Relaxed structures: Fm-3m ThSe(100) on Amm2 KNbO3(100)

2 cells of ThSe(100) on 2 of KNbO3(100), with [010] along [010]; the film is strained by −3.8% and −4.1% in the plane and +1.8% along its normal. The learned potential PET-MAD placed the film on the substrate, for up to three pairs of terminations. DFT then relaxed up to 6 Å on each side of the interface, with the rest of the substrate held and the rest of the film rigid, and the same atoms of each slab alone.

The interface (10 K, 10 Nb, 30 O, 8 Se and 8 Th atoms), relaxed in r2SCAN+rVV10:
66
Lattice="-4.0121 4.025 0 -4.038 -4.025 0 0 0 46.08" pbc="T T F"
K -3.964 0.061 6.801
O -5.939 2.098 6.898
Nb -2.054 -2.048 8.652
O -4.005 -1.91 8.773
O -5.933 0.022 8.777
O -1.949 0.147 8.792
O -3.867 2.069 8.793
Nb -2.005 2.011 9.064
O -5.977 -1.949 10.906
K -8.046 0.001 10.859
K -4.016 0.008 10.886
O -5.964 2.078 10.963
Nb -2.086 -2.08 12.906
O -3.967 -1.966 12.906
O -5.991 0.064 12.906
O -1.966 0.064 12.906
Nb -2.074 1.945 12.906
O -3.954 2.059 12.906
O -5.982 -1.951 14.889
O -1.957 -1.951 14.889
K -4.038 -0.013 14.889
K -0.013 -0.013 14.889
Nb -2.086 -2.08 16.872
O -3.967 -1.966 16.872
O -5.991 0.064 16.872
O -1.966 0.064 16.872
Nb -2.074 1.945 16.872
O -3.954 2.059 16.872
O -5.982 -1.951 18.854
O -1.957 -1.951 18.854
K -4.038 -0.013 18.854
K -0.013 -0.013 18.854
Nb -2.086 -2.08 20.837
O -3.967 -1.966 20.837
O -5.991 0.064 20.837
O -1.966 0.064 20.837
Nb -2.074 1.945 20.837
O -3.954 2.059 20.837
K -4.016 4.02 22.828
O -6.014 -1.983 22.931
K -4.035 -0.011 22.88
O -5.979 2.062 22.852
Nb -6.042 1.999 24.691
O -3.949 -1.984 24.919
O -1.97 0.02 24.923
O -6.007 0.08 24.919
Nb -2.03 1.985 24.891
O -3.996 2.053 24.926
K -8.028 0.02 26.536
O -5.986 -1.963 27.023
Th -5.958 -1.951 29.13
Se -3.931 0.056 29.169
Se -7.952 0.073 29.436
Th -5.929 2.079 29.973
Th -3.923 0.061 32.293
Th -7.946 0.057 32.38
Se -5.939 -1.954 32.818
Se -5.929 2.072 32.946
Se -7.94 0.056 35.407
Se -3.915 0.056 35.407
Th -5.936 -1.956 35.983
Th -5.923 2.069 35.983
Th -7.949 0.049 38.377
Th -3.924 0.049 38.377
Se -5.944 -1.961 39.168
Se -5.931 2.064 39.168

The strained slab of Fm-3m ThSe(100) alone (8 Se and 8 Th atoms), relaxed in r2SCAN+rVV10:
16
Lattice="-4.0121 4.025 0 -4.038 -4.025 0 0 0 24" pbc="T T F"
Se -7.79 0.026 6.972
Se -3.765 0.026 6.972
Th -5.784 -1.986 7.764
Th -5.771 2.039 7.764
Th -7.791 0.026 10.229
Th -3.766 0.026 10.229
Se -5.785 -1.986 10.809
Se -5.772 2.039 10.809
Se -7.79 0.027 13.297
Se -3.764 0.027 13.297
Th -5.785 -1.985 13.873
Th -5.772 2.04 13.873
Th -7.799 0.02 16.267
Th -3.774 0.02 16.267
Se -5.793 -1.991 17.058
Se -5.78 2.034 17.058
